Relaxed structures from a DFT study of an O vacancy near the interface of amorphous HfO2 on amorphous Al2O3

They can include metastable forms and reference structures, such as a clean host or a free molecule. Learned potentials proposed many of the starting structures, and made any amorphous part.

A periodic cell (Al104Hf80O315, charge +2), relaxed in HSE06:
499
Lattice="11 11 0 -11 11 0 0 0 23.3476" pbc="T T T"
Al 3.338 7.154 0.033
O 0.778 4.498 0.148
O 0.768 15.487 0.141
Hf 0.096 6.543 0.215
Hf 0.082 17.537 0.232
Hf 1.254 20.472 0.221
Hf 1.219 9.479 0.37
O -8.675 11.227 0.405
Hf 4.691 13.249 0.422
O -1.334 3.078 0.49
O -3.664 7.382 0.472
O -1.335 14.094 0.493
O 3.748 16.338 0.494
O 3.794 5.454 0.557
O 7.131 7.274 0.609
O 2.431 11.146 0.555
Hf -6.157 9.626 0.671
Hf -2.844 12.866 0.744
Hf -6.371 13.3 0.702
Hf 8.175 12.827 0.788
Hf 4.561 9.99 0.989
O -0.782 8.272 1.146
Hf 8.11 8.947 1.104
Hf -2.73 8.982 1.06
O 1.809 18.581 1.105
O -6.463 7.617 1.202
O 1.801 7.591 1.185
O -0.886 19.23 1.163
O 4.469 7.812 1.35
O -3.558 5.06 1.531
O 8.627 10.976 1.476
O -2.32 11.052 1.47
O -3.433 16.008 1.515
O 0.912 1.887 1.663
O -4.532 9.775 1.747
O 1.013 12.918 1.678
Hf 5.464 5.888 1.81
O 6.363 9.82 1.827
Hf -5.691 5.691 1.893
O -0.777 5.662 1.998
O 4.416 12.097 1.993
O 5.056 14.681 1.967
O -5.78 14.848 2.018
O -0.746 16.656 2.006
Hf 0.095 3.773 2.133
Hf 0.138 14.75 2.122
O -7.411 9.911 2.169
O 1.014 20.806 2.316
O 0.928 9.85 2.392
O -4.064 12.677 2.489
Hf -8.766 11.537 2.565
O -6.951 12.598 2.553
O 7.086 12.75 2.622
O 3.468 9.903 2.65
Hf 2.377 11.686 2.757
Hf -8.042 8.053 2.93
O 1.67 15.413 3.049
O 1.652 4.328 3.111
Hf 2.987 7.955 3.081
Hf -0.236 8.275 3.166
O -2.442 9.049 3.157
O 8.5 9.02 3.175
Hf -2.486 16.29 3.241
Hf -0.282 19.308 3.163
Hf -2.559 5.28 3.259
Hf -3.49 10.905 3.328
O 3.909 17.328 3.322
O 4.008 6.236 3.393
Hf 7.471 10.899 3.391
O -4.296 17.486 3.441
O -1.436 3.508 3.491
O -4.381 6.465 3.482
O -1.395 14.506 3.507
O 1.281 7.116 3.712
Hf 5.316 13.62 3.704
Hf -5.469 13.756 3.708
O 1.295 18.215 3.684
O 3.515 12.824 4.139
O -1.566 6.944 4.178
O -3.828 14.966 4.248
O -1.511 17.952 4.201
O -3.851 3.997 4.317
O -9.441 11.897 4.432
O -1.955 11.63 4.46
O 9.068 11.612 4.464
O 1.296 11.865 4.46
Hf 2.614 5.144 4.628
O 4.548 15.278 4.582
Hf 2.592 16.22 4.599
Hf 7.503 7.923 4.743
Hf -3.519 7.961 4.694
O -7.713 8.911 4.67
O -4.572 9.82 4.657
O -6.506 15.107 4.698
O 6.459 9.766 4.778
O 3.264 8.558 4.942
O -0.165 20.237 4.922
O -0.171 9.122 4.976
Hf 8.433 13.545 5.039
Hf -2.448 13.565 5.092
O -4.389 12.642 5.164
O 6.508 12.579 5.162
Hf -0.072 0.186 5.438
Hf -0.18 11.074 5.487
Hf -5.305 5.638 5.626
O 1.948 14.557 5.594
O 2.014 3.454 5.666
Hf -5.311 16.577 5.677
O -3.294 6.151 5.819
O 5.775 7.591 5.828
O -5.286 7.695 5.76
O -6.713 11.512 5.843
O -3.272 17.047 5.78
Hf -6.335 9.425 5.911
O 1.295 6.011 6.045
Hf 4.666 9.295 6.039
O 1.301 17.081 6.048
O -0.985 5.1 6.14
Hf -0.513 7.18 6.109
O 4.205 11.273 6.091
Hf 2.653 12.648 6.103
O -0.956 16.073 6.148
Hf -0.499 18.19 6.124
O -0.634 2.135 6.17
O -2.41 8.651 6.186
O -0.67 13.09 6.205
O -2.346 19.578 6.226
O 3.798 5.921 6.431
O 3.788 17.007 6.377
Hf -8.296 12.671 6.467
O 1.43 11.019 6.841
O -2.864 3.182 6.905
O -9.552 11.043 6.866
O -2.893 14.18 6.934
Hf 0.609 4.139 6.999
O 4.362 13.808 7.009
Hf 0.654 15.142 7.027
Hf -5.225 12.33 7.147
O -6.604 13.879 7.093
Hf 5.676 12.238 7.206
O 0.906 8.191 7.322
O 9.944 10.668 7.337
O 0.902 19.238 7.316
O -1.076 10.604 7.398
O -4.764 5.004 7.484
Hf -2.613 5.128 7.49
O 7.758 11.833 7.525
O -4.745 16.021 7.537
Hf -2.581 16.111 7.509
Hf -3.065 9.85 7.573
Hf 7.967 9.852 7.551
O -5.126 10.237 7.576
O -3.205 11.836 7.555
Hf 2.532 6.964 7.664
O -7.312 8.782 7.719
O 5.922 10.113 7.681
Hf 2.542 18.003 7.658
O 3.711 8.695 7.832
O 1.599 13.428 7.84
O -1.447 6.95 7.868
O -1.403 17.904 7.888
O 1.519 2.467 7.954
Hf -1.549 1.819 8.077
Hf -1.504 12.798 8.128
O -0.931 3.833 8.426
O 1.515 5.321 8.397
Hf 0.652 9.929 8.378
O -0.915 14.812 8.441
O 1.523 16.356 8.392
Hf 0.61 20.955 8.395
O -7.299 11.81 8.479
O 3.88 11.78 8.677
Hf -6.072 15.044 8.736
Hf 4.907 15.014 8.652
O 6.019 13.34 8.947
O -4.994 13.312 8.975
O 4.138 5.897 9.343
O 4.145 16.89 9.287
O -0.029 0.794 9.399
O -2.638 9.24 9.362
O 8.403 9.258 9.351
Hf 4.281 9.917 9.43
Hf -6.772 9.962 9.359
O -0.01 11.793 9.383
O -2.639 5.486 9.537
Hf 2.228 12.648 9.619
O -2.631 16.476 9.556
O 3.198 3.515 9.713
O 2.127 10.337 9.749
Hf -8.837 12.691 9.706
O 3.189 14.511 9.671
O -8.891 10.363 9.753
Hf -1.585 7.335 9.877
O 2.226 7.311 9.908
O -5.255 8.483 9.933
O -0.017 8.682 9.925
Hf -1.576 18.329 9.886
O 2.288 18.335 9.886
O 0.006 19.673 9.93
O -2.114 2.185 9.986
O 5.787 8.453 10.027
O -2.108 13.184 10.014
Hf 2.189 5.238 10.291
Hf 2.218 16.232 10.273
O -5.195 10.944 10.357
O 5.836 10.934 10.438
Hf -1.422 4.06 10.524
Hf -1.41 15.067 10.547
O 0.81 3.768 10.572
O 0.796 14.827 10.578
Hf -6.479 7.169 10.838
O -5.369 14.956 10.824
O 5.614 14.973 10.79
Hf 4.537 7.144 10.902
Hf -5.381 12.863 10.924
Hf 5.598 12.88 10.9
O -0.488 6.039 11.012
Hf -3.796 9.605 11.047
O -0.497 17.055 11.031
Hf 7.243 9.602 11.062
O -7.369 8.993 11.205
O 3.626 8.953 11.238
O -7.29 12.458 11.224
Hf -0.842 0.858 11.326
Hf -0.824 11.854 11.323
O 3.708 12.506 11.254
Hf 1.511 8.893 11.365
Hf 1.522 19.906 11.375
O -2.653 7.886 11.486
O -2.64 18.87 11.491
O 1.267 1.445 11.63
O 1.278 12.457 11.577
O -2.802 11.28 11.755
O 8.221 11.286 11.77
O -2.77 4.432 12.036
Al -4.496 4.765 12.044
O 3.197 5.954 12.013
O -4.873 6.508 11.993
O 6.14 6.482 12.037
O 3.203 16.973 11.986
O -0.843 2.723 12.116
O -0.027 10.116 12.106
O -0.827 13.713 12.126
O -2.76 15.423 12.068
Al -4.486 15.743 12.09
O -0.021 21.121 12.11
Al 0.875 14.188 12.234
Al 0.861 3.186 12.254
Al -8.261 12.206 12.744
Al 2.727 12.209 12.733
O -4.542 13.068 12.74
O 6.45 13.072 12.719
Al -0.267 6.268 12.774
O 1.1 7.443 12.824
Al -0.261 17.27 12.788
O 1.11 18.447 12.821
Al -3.537 7.327 12.965
O -4.203 9.092 12.979
O 6.834 9.086 12.994
Al -3.518 18.323 12.982
O 0.636 4.777 13.117
O 0.633 15.776 13.123
O -8.879 10.457 13.227
O 2.113 10.451 13.209
Al -2.902 12.306 13.35
Al 8.094 12.327 13.346
O 2.239 2.908 13.372
O 2.225 13.9 13.373
O -1.949 6.331 13.551
Al 2.726 6.598 13.636
O -6.754 11.639 13.641
O -1.944 17.332 13.569
Al 2.738 17.597 13.624
O 4.228 11.637 13.653
O -1.191 11.724 13.659
O 9.815 11.743 13.664
O -4.43 4.612 13.837
Al 0.324 10.656 13.879
O -4.435 15.571 13.874
Al 0.326 21.672 13.878
Al -2.647 4.541 13.962
O -7.476 8.196 13.992
O 3.526 8.182 13.995
Al -2.642 15.523 13.987
Al -5.384 12.527 14.228
Al 5.606 12.529 14.211
O -2.385 2.808 14.295
Al -7.43 10.016 14.27
Al 3.56 10.008 14.26
O -2.386 13.786 14.301
O 4.359 5.852 14.491
O -3.997 11.443 14.543
O 7.005 11.456 14.532
O 4.363 16.868 14.464
Al 1.507 4.086 14.693
O -4.262 7.321 14.731
O 6.739 7.301 14.739
Al -4.188 9.671 14.663
Al 6.818 9.687 14.667
Al 1.5 15.076 14.689
O 0.848 1.195 14.898
Al -0.798 2.113 14.915
O 0.839 12.182 14.894
Al -0.799 13.096 14.916
Al -6.127 7.527 15.017
Al 4.879 7.52 15.023
O 1.937 5.832 15.082
Al -5.634 15.595 15.146
Al 5.378 15.615 15.115
O 1.946 16.823 15.071
O -0.197 9.617 15.207
O -0.196 20.627 15.205
O -0.182 3.8 15.349
O -5.845 9.496 15.3
O 5.157 9.487 15.284
O -0.191 14.788 15.349
O -5.799 13.778 15.42
O 5.217 13.814 15.375
O -2.791 9.161 15.618
O 8.212 9.16 15.62
O -2.593 5.202 15.795
O -7.921 10.832 15.783
O 3.045 10.789 15.774
O -2.592 16.183 15.797
Al -2.8 7.285 15.885
Al -2.802 18.282 15.882
O 2.389 3.193 15.997
Al -8.825 12.348 16.047
Al 2.175 12.326 16.037
O 2.382 14.179 15.991
O -1.026 7.062 16.201
O -1.031 18.058 16.198
O -1.397 12.182 16.316
O 9.616 12.194 16.31
Al -0.766 5.178 16.438
Al -1.71 10.39 16.366
Al 9.309 10.396 16.35
Al -0.776 16.165 16.435
Al 0.045 8.44 16.498
Al 0.039 19.435 16.488
O -6.696 7.321 16.678
O 4.308 7.337 16.69
Al 2.263 6.248 16.817
Al 2.253 17.233 16.808
O -5.167 15.879 16.889
O 5.841 15.884 16.868
Al -6.666 10.307 17.009
Al 4.345 10.299 16.98
Al 5.501 13.404 17.139
O 1.609 18.903 17.134
O 1.612 7.909 17.155
Al -5.508 13.389 17.189
Al -3.376 4.664 17.333
O 5.288 11.733 17.27
Al -3.381 15.658 17.336
O 0.708 16.475 17.345
O 0.72 5.483 17.358
O -5.691 11.711 17.417
O -3.772 13.844 17.36
O 7.241 13.85 17.363
O -3.645 7.177 17.486
O -3.639 18.143 17.483
O -0.665 9.679 17.626
O -3.011 10.957 17.648
O 8.015 10.957 17.619
Al -2.521 12.636 17.562
Al 8.493 12.639 17.559
O -0.655 20.678 17.623
O 2.475 12.53 17.742
Al 2.54 3.389 17.782
Al -5.39 7.613 17.801
Al 5.622 7.62 17.809
O -8.511 12.547 17.753
Al 2.522 14.368 17.779
O -1.418 4.381 17.94
O 3.185 5.178 17.911
O -1.437 15.383 17.947
O 3.175 16.164 17.904
O -5.512 9.323 18.025
O 5.539 9.341 18.005
O -8.055 10.061 18.204
O 2.977 10.051 18.198
O -6.609 14.169 18.426
O 4.399 14.156 18.396
Al 4.891 15.972 18.433
Al 4.897 4.987 18.465
Al 2.123 8.646 18.684
Al 6.883 10.224 18.705
Al -4.207 10.28 18.721
Al 2.104 19.638 18.664
O 1.152 14.518 18.948
O 1.182 3.524 18.959
Al 0.165 5.013 19.029
Al 0.133 16.014 19.019
O -1.877 2.049 19.125
O -3.384 5.136 19.073
O -1.929 13.064 19.134
O -3.411 16.114 19.081
O -5.668 6.566 19.163
O 5.339 6.59 19.183
Al -0.303 10.37 19.214
Al -8.308 11.493 19.244
Al 2.691 11.485 19.238
Al -0.311 21.357 19.224
Al -3.022 7 19.281
Al -3.004 17.952 19.277
O -1.311 6.956 19.524
O 7.628 8.823 19.519
O 0.864 11.618 19.549
O -1.289 17.872 19.526
Al -2.191 3.839 19.577
O -3.48 8.875 19.566
O -10.14 11.608 19.551
Al -2.218 14.834 19.603
O 0.686 8.989 19.665
O 0.677 19.969 19.665
O 1.107 17.233 19.933
O 3.064 18.889 19.906
O 1.095 6.24 19.975
O 3.049 7.902 19.956
O 6.703 11.413 20.082
Al 1.005 2.278 20.188
O -4.337 11.39 20.188
Al 1.022 13.283 20.196
O 5.366 15.411 20.249
O -8.248 12.952 20.307
O 2.77 12.968 20.267
O -5.678 15.445 20.286
Al 0.002 7.564 20.446
O -1.549 10.809 20.351
O 9.438 10.768 20.37
Al -7.043 14.206 20.387
Al 4 14.182 20.355
Al 0.009 18.535 20.444
O -0.742 4.232 20.529
O -7.149 10.599 20.54
O 3.782 10.624 20.54
Al -2.775 12.283 20.523
Al 8.259 12.274 20.517
O -0.756 15.213 20.543
Al 2.69 17.264 20.723
Al 2.677 6.297 20.785
Al -5.257 6.058 20.948
O -3.206 14.045 20.889
O 7.845 14.035 20.864
Al 5.72 6.085 20.986
O -3.736 6.982 21.026
O -3.718 17.954 21.045
O 2.963 4.517 21.137
Al -7.006 8.844 21.101
O 2.985 15.492 21.074
Al 7.245 8.697 21.23
Al 3.979 8.875 21.15
Al 5.289 11.287 21.245
Al -3.755 8.719 21.297
Al -5.777 11.413 21.347
O -5.949 13.236 21.391
O 5.079 13.229 21.415
O 5.666 9.361 21.541
Al 6.391 14.479 21.646
O -6.676 6.914 21.665
O 4.326 6.961 21.722
Al -4.668 14.479 21.683
O -5.36 9.326 21.831
O 0.47 2.425 21.888
O 0.492 13.406 21.902
Al 9.52 10.611 22.113
Al -1.395 10.686 22.082
O 0.109 8.072 22.16
O 0.123 19.082 22.155
Al -0.629 3.887 22.334
O -2.494 12.04 22.291
O 8.459 11.994 22.297
Al -0.614 14.862 22.336
O -4.594 5.097 22.388
O 1.966 6.34 22.447
O 8.396 9.285 22.441
O -2.536 9.378 22.405
O -4.618 16.099 22.426
O 1.939 17.284 22.379
O -1.52 5.54 22.709
O -7.88 8.886 22.704
O -1.518 16.567 22.699
O 3.148 8.958 22.805
Al 2.502 15.494 22.841
Al 2.546 4.573 22.92
O 0.127 10.952 22.875
O 0.042 21.911 22.867
O 5.196 11.38 23.025
O -5.939 11.457 23.187
O 2.825 13.746 23.199
Al -3.2 16.78 23.243
Al 1.269 1.567 23.253
Al -3.207 5.788 23.252
Al 1.353 12.518 23.276
O -4.481 13.697 23.327
O 6.617 13.724 23.309
O -8.138 13.829 23.311
Al 3.318 18.038 23.297

A periodic cell (Al104Hf80O315, charge +1, net moment 1 μB), relaxed in HSE06:
499
Lattice="11 11 0 -11 11 0 0 0 23.3476" pbc="T T T"
Al 3.312 7.155 0.002
Al 3.304 18.173 0.002
O 0.74 4.534 0.135
O 0.761 15.526 0.147
Hf 0.039 6.569 0.236
Hf 0.047 17.555 0.246
Hf 1.201 9.507 0.331
Hf 1.156 20.506 0.31
O -8.624 11.172 0.437
Hf 4.699 13.312 0.433
O -1.329 3.077 0.501
O 3.776 5.428 0.501
O 2.422 11.18 0.518
Hf -6.339 13.526 0.507
O -1.326 14.077 0.507
O 3.767 16.468 0.502
O 7.111 7.245 0.639
O -3.86 7.274 0.622
Hf -6.491 10.039 0.835
Hf -2.81 12.827 0.814
Hf 8.162 12.845 0.789
Hf 4.525 10.008 0.946
O 1.755 7.602 1.146
O -0.939 8.247 1.14
Hf 8.065 8.947 1.091
Hf -2.933 8.957 1.058
O 1.74 18.617 1.14
O -0.938 19.239 1.153
O -6.572 7.847 1.288
O 4.432 7.818 1.309
O -2.354 11.005 1.51
O 8.58 10.981 1.456
O -3.535 4.987 1.576
O -4.676 9.952 1.618
O -3.531 15.969 1.594
O 1.005 1.95 1.664
O -6.591 12.067 1.708
O 1.008 12.951 1.677
Hf -5.654 5.827 1.847
O 6.315 9.822 1.794
Hf 5.376 5.906 1.859
O -0.813 5.656 2.001
O 4.399 12.157 1.991
O -5.937 14.794 2.021
O 5.056 14.767 1.954
O -0.819 16.64 2.008
Hf 0.078 3.79 2.143
Hf 0.087 14.778 2.15
O 0.898 9.847 2.344
O 0.893 20.882 2.333
O -7.55 9.941 2.51
O 3.44 9.94 2.614
O -3.959 12.774 2.616
O 7.052 12.763 2.595
Hf -8.647 11.705 2.697
Hf 2.363 11.731 2.749
Hf 2.913 19.019 3.009
O 1.635 4.43 3.055
Hf 2.886 8.018 3.052
Hf -0.342 8.338 3.139
O -2.601 9.027 3.13
O 1.634 15.426 3.062
O 8.446 9.04 3.162
Hf -0.322 19.356 3.152
Hf -2.577 5.27 3.314
O 3.901 6.298 3.305
Hf -2.554 16.27 3.325
O 3.896 17.292 3.294
Hf -3.592 10.907 3.353
Hf 7.395 10.903 3.368
O -1.452 3.499 3.519
O -4.407 6.46 3.488
O -1.448 14.491 3.53
O -4.387 17.477 3.491
O 1.178 7.201 3.692
Hf 5.299 13.646 3.665
O 1.2 18.215 3.68
Hf -5.625 13.697 3.759
O -7.421 12.787 4.011
O 3.494 12.832 4.133
O -1.592 6.97 4.172
O -1.57 17.969 4.179
O -3.901 3.969 4.327
O -9.688 11.863 4.419
O 1.272 11.858 4.44
O -3.884 14.978 4.362
O -2.033 11.568 4.487
O 8.984 11.579 4.464
Hf 2.609 5.185 4.606
O -4.666 9.752 4.649
O 4.517 15.248 4.607
O -6.475 15.265 4.645
Hf 2.609 16.181 4.61
Hf -3.549 7.938 4.721
Hf 7.476 7.945 4.741
O 6.374 9.758 4.724
O -7.757 8.623 4.861
O 3.234 8.557 4.923
O -0.245 9.161 4.959
Hf 8.399 13.518 5.045
O -0.228 20.176 4.969
O 6.469 12.564 5.139
Hf -2.567 13.517 5.078
O -4.507 12.577 5.185
Hf -0.217 11.103 5.487
Hf 10.794 11.126 5.467
O 1.938 3.519 5.553
Hf -5.288 5.568 5.647
O 1.919 14.53 5.58
Hf -5.282 16.587 5.686
O -3.259 6.058 5.754
O -5.243 7.602 5.849
O -3.25 17.067 5.772
O 5.774 7.608 5.871
O 1.317 6.056 6.037
Hf -6.357 9.299 5.992
Hf 4.64 9.292 6.021
O 1.314 17.064 6.042
O -0.942 5.096 6.137
Hf -0.492 7.185 6.085
O -6.803 11.289 6.071
O 4.184 11.273 6.088
Hf -8.351 12.632 6.064
Hf 2.636 12.638 6.095
O -0.947 16.085 6.14
Hf -0.489 18.185 6.093
O -0.697 2.092 6.168
O -2.439 8.632 6.201
O 8.594 8.612 6.227
O -0.71 13.077 6.184
O 3.801 16.919 6.429
O 3.806 5.915 6.457
O -9.574 11.031 6.807
O 1.416 11.022 6.825
O -2.881 3.176 6.905
O -2.88 14.173 6.931
Hf 0.648 4.12 7.002
O -6.631 13.816 7.001
O 4.355 13.813 7.01
Hf 0.644 15.13 7.021
Hf -5.337 12.236 7.217
Hf 5.658 12.238 7.195
O 0.899 8.212 7.306
O 0.908 19.216 7.307
O -1.09 10.622 7.408
O 9.914 10.638 7.39
O -4.73 5.003 7.516
Hf -2.575 5.114 7.482
O 7.738 11.824 7.506
O -4.722 16.014 7.541
Hf -2.569 16.111 7.5
Hf -3.064 9.833 7.596
Hf 7.934 9.84 7.586
O -3.26 11.818 7.551
Hf 2.529 6.969 7.656
O -5.105 10.109 7.656
O 5.892 10.114 7.68
Hf 2.537 17.966 7.653
O 1.632 2.415 7.803
O -7.307 8.704 7.806
O 3.695 8.7 7.828
O 1.605 13.421 7.834
O -1.433 6.944 7.853
O -1.41 17.925 7.868
Hf -1.563 1.804 8.076
Hf -1.559 12.799 8.103
O -0.913 3.804 8.414
O 1.523 5.315 8.384
Hf 0.649 9.942 8.369
O -0.92 14.806 8.432
O 1.524 16.324 8.392
Hf 0.651 20.95 8.352
Hf -6.11 15.023 8.648
Hf 4.899 15.02 8.645
O -7.105 11.776 8.667
O 3.882 11.778 8.679
O 6.011 13.343 8.939
O -4.99 13.355 8.948
O 4.14 5.885 9.328
O 4.139 16.887 9.314
O 0.01 0.816 9.359
O -2.61 9.229 9.384
O 8.392 9.243 9.377
Hf -6.713 9.908 9.408
Hf 4.287 9.911 9.424
O 0.001 11.805 9.377
O -2.613 5.474 9.531
O -2.614 16.478 9.547
Hf -8.769 12.646 9.598
Hf 2.228 12.649 9.616
O 3.184 3.504 9.675
O -8.867 10.336 9.729
O 2.13 10.332 9.747
O 3.192 14.505 9.682
Hf -1.577 7.328 9.87
O 2.213 7.298 9.896
O -0.01 8.682 9.915
Hf -1.572 18.332 9.874
O 2.225 18.302 9.9
O -0.005 19.689 9.905
O -2.11 2.175 9.988
O -5.209 8.448 10.01
O 5.797 8.447 10.023
O -2.112 13.178 10.01
Hf 2.202 5.235 10.28
Hf 2.204 16.23 10.283
O -5.145 10.929 10.419
O 5.849 10.929 10.438
Hf -1.409 4.055 10.523
Hf -1.41 15.057 10.538
O 0.787 3.817 10.571
O 0.79 14.811 10.575
O -5.39 14.967 10.81
O 5.624 14.971 10.796
Hf -6.449 7.127 10.874
Hf 4.561 7.122 10.885
Hf -5.398 12.874 10.888
Hf 5.599 12.878 10.887
O -0.493 6.05 11.022
O -0.489 17.052 11.024
Hf -3.752 9.596 11.076
Hf 7.252 9.599 11.079
O -7.37 8.941 11.218
O 3.631 8.928 11.224
O -7.287 12.494 11.238
Hf -0.8 0.849 11.291
Hf 1.518 8.876 11.344
Hf -0.8 11.848 11.309
O 3.715 12.495 11.256
Hf 1.518 19.876 11.335
O -2.629 7.858 11.501
O -2.628 18.863 11.501
O 1.29 1.457 11.568
O 1.289 12.453 11.584
O -2.75 11.262 11.771
O 8.251 11.272 11.765
O -2.75 4.425 12.05
O 3.205 5.955 12.006
O -4.855 6.477 12.025
O 6.149 6.471 12.042
O 3.203 16.958 12
O -0.829 2.7 12.109
Al -4.478 4.734 12.062
O -0.004 10.112 12.106
O -0.825 13.703 12.126
O -2.759 15.418 12.061
Al -4.489 15.725 12.076
O -0.005 21.118 12.099
Al 0.873 3.178 12.228
Al 0.878 14.18 12.234
Al -8.262 12.208 12.719
Al 2.739 12.206 12.738
O -4.523 13.061 12.705
O 6.47 13.069 12.706
Al -0.261 6.263 12.776
O 1.11 7.438 12.825
Al -0.26 17.264 12.779
O 1.108 18.444 12.821
Al -3.517 7.309 12.979
O -4.173 9.072 12.999
O 6.838 9.074 13.008
Al -3.51 18.311 12.984
O 0.633 4.767 13.119
O 0.641 15.773 13.117
O -8.876 10.475 13.234
O 2.133 10.455 13.225
Al -2.879 12.306 13.336
Al 8.12 12.318 13.328
O 2.227 2.895 13.371
O 2.237 13.904 13.37
O -1.937 6.321 13.575
Al 2.728 6.603 13.625
O -6.739 11.633 13.618
O -1.939 17.317 13.57
Al 2.726 17.605 13.621
O 4.251 11.638 13.653
O -1.171 11.72 13.677
O 9.826 11.731 13.674
O -4.419 4.585 13.857
Al 0.342 10.655 13.877
O -4.436 15.546 13.868
Al 0.331 21.665 13.874
Al -2.631 4.532 13.977
O -7.473 8.196 13.991
O 3.539 8.181 14.003
Al -2.641 15.517 13.979
Al -5.368 12.523 14.189
Al 5.629 12.536 14.201
O -2.373 2.798 14.293
Al -7.418 10.023 14.253
Al 3.578 10.011 14.269
O -2.374 13.783 14.302
O 4.367 5.836 14.496
O -3.984 11.444 14.53
O 7.019 11.455 14.526
O 4.367 16.856 14.463
Al 1.501 4.091 14.682
O -4.259 7.301 14.746
O 6.743 7.285 14.747
Al -4.177 9.675 14.667
Al 6.821 9.69 14.672
Al 1.512 15.084 14.683
O 0.846 1.191 14.91
Al -0.79 2.107 14.917
O 0.864 12.188 14.889
Al -0.779 13.099 14.909
Al -6.127 7.519 15.008
Al 4.884 7.504 15.026
O 1.944 5.838 15.073
Al -5.63 15.57 15.143
Al 5.379 15.606 15.124
O 1.945 16.834 15.071
O -0.184 9.62 15.212
O -0.197 20.625 15.207
O -5.839 9.491 15.291
O 5.167 9.483 15.304
O -0.177 14.794 15.347
O -0.182 3.802 15.36
O -5.779 13.738 15.431
O 5.23 13.795 15.397
O -2.78 9.16 15.622
O 8.206 9.16 15.636
O -2.586 5.197 15.816
O 3.076 10.815 15.781
O -7.891 10.861 15.767
O -2.589 16.176 15.8
Al -2.802 7.289 15.895
Al -2.813 18.281 15.896
O 2.399 3.204 15.984
Al 2.189 12.343 16.037
Al -8.813 12.364 16.025
O 2.395 14.192 15.989
O -1.028 7.067 16.222
O -1.042 18.06 16.209
O -1.348 12.192 16.322
O 9.62 12.202 16.32
Al -0.756 5.185 16.446
Al -1.688 10.398 16.354
Al 9.305 10.405 16.352
Al -0.767 16.167 16.432
Al 0.048 8.443 16.506
Al 0.03 19.438 16.494
O -6.734 7.307 16.663
O 4.288 7.312 16.691
Al 2.298 6.257 16.806
Al 2.272 17.254 16.804
O -5.158 15.854 16.884
O 5.832 15.894 16.879
Al -6.691 10.303 17.004
Al 4.345 10.31 17.002
O 1.598 18.912 17.148
O 1.618 7.914 17.154
Al -5.478 13.354 17.199
Al 5.509 13.398 17.167
Al -3.391 4.694 17.348
O 0.747 5.485 17.346
O 5.317 11.721 17.346
Al -3.372 15.646 17.336
O 0.714 16.493 17.346
O -3.748 13.829 17.379
O 7.246 13.87 17.383
O -3.671 7.178 17.483
O -5.643 11.665 17.488
O -3.663 18.137 17.492
O -0.654 9.69 17.632
O -2.997 10.977 17.603
O 8.011 10.972 17.623
Al -2.47 12.644 17.564
Al 8.499 12.654 17.568
O -0.666 20.684 17.626
O 2.479 12.55 17.746
O -8.488 12.554 17.733
Al 2.546 3.39 17.77
Al -5.423 7.602 17.789
Al 5.596 7.601 17.823
Al 2.522 14.386 17.779
O 3.199 5.156 17.903
O -1.426 15.374 17.942
O 3.171 16.167 17.903
O -1.388 4.418 17.971
O -5.557 9.305 17.992
O 5.512 9.321 18.023
O -8.095 10.071 18.18
O 2.961 10.076 18.2
O -6.585 14.143 18.432
O 4.402 14.165 18.41
Al 4.88 15.977 18.446
Al 4.907 4.951 18.455
Al -4.28 10.359 18.611
Al 2.114 8.665 18.678
Al 6.851 10.251 18.693
Al 2.08 19.652 18.68
O 1.189 3.516 18.951
Al 0.19 5.003 19.014
O 1.157 14.541 18.951
Al 0.146 16.04 19.022
O -1.869 2.071 19.13
O -3.379 5.17 19.084
O -1.866 13.042 19.14
O -3.403 16.102 19.08
O 5.314 6.544 19.184
O -5.709 6.579 19.163
Al -0.308 10.379 19.227
Al -8.338 11.506 19.221
Al 2.68 11.513 19.246
Al -0.331 21.372 19.225
Al -3.056 7.06 19.282
Al -3.015 17.955 19.277
O 7.618 8.848 19.507
O -3.54 8.955 19.503
O -10.158 11.629 19.528
O -1.298 17.871 19.517
Al -2.182 3.871 19.586
O -1.36 7.059 19.561
O 0.851 11.641 19.554
Al -2.187 14.826 19.589
O 0.698 9.012 19.681
O 0.651 19.985 19.678
O 1.076 6.272 19.948
O 3.061 7.919 19.932
O 1.103 17.261 19.949
O 3.041 18.937 19.939
O 6.695 11.434 20.085
O -4.338 11.467 20.105
Al 0.989 2.287 20.196
Al 1 13.308 20.2
O -8.256 12.962 20.298
O 2.752 12.999 20.282
O -5.651 15.39 20.308
O 5.353 15.446 20.261
O -1.556 10.772 20.383
O 9.431 10.789 20.381
Al -7.052 14.201 20.406
Al 3.977 14.221 20.38
O -0.726 4.251 20.54
Al -0.014 7.596 20.458
O -7.199 10.631 20.495
O 3.78 10.652 20.535
Al -2.736 12.261 20.527
Al 8.254 12.295 20.516
O -0.743 15.225 20.549
Al -0.018 18.55 20.454
Al 2.668 6.322 20.753
Al 2.677 17.323 20.759
O -3.168 14.02 20.862
O 7.843 14.06 20.856
Al -5.284 6.108 20.966
Al 5.714 6.067 20.995
O -3.806 7.078 21.006
O -3.756 17.97 21.013
O 2.958 4.543 21.092
Al -7.039 8.896 21.149
Al 3.975 8.899 21.133
O 2.992 15.555 21.106
Al 7.226 8.712 21.213
Al -3.817 8.818 21.223
Al 5.281 11.325 21.248
Al -5.757 11.359 21.233
O 5.072 13.262 21.413
O -5.981 13.213 21.501
O 5.652 9.382 21.55
Al -4.611 14.463 21.647
Al 6.387 14.512 21.63
O -6.667 7.022 21.699
O 4.319 6.961 21.707
O -5.386 9.521 21.777
O 0.462 2.42 21.895
O 0.492 13.427 21.913
Al -1.437 10.632 22.124
Al 9.5 10.633 22.126
O 0.086 8.116 22.173
O 0.052 19.078 22.163
Al -0.636 3.888 22.345
O -2.514 12.007 22.312
O 8.442 12.017 22.294
O -4.592 5.127 22.381
O 1.938 6.359 22.408
O -2.614 9.335 22.42
O 8.367 9.302 22.434
Al -0.618 14.876 22.353
O -4.6 16.064 22.427
O 1.943 17.359 22.41
O -1.564 5.555 22.715
O -7.922 8.98 22.749
O -1.56 16.54 22.727
O 3.127 8.972 22.775
Al 2.479 4.6 22.87
O 0.086 10.964 22.885
Al 2.512 15.584 22.882
O 0.024 21.952 22.883
O 5.183 11.421 23.025
O 2.79 2.846 23.213
O 2.835 13.825 23.221
Al 1.331 1.579 23.265
Al -3.226 5.745 23.327
Al 1.363 12.574 23.283
O -4.401 13.639 23.289
O 6.623 13.758 23.291
Al -3.221 16.723 23.34
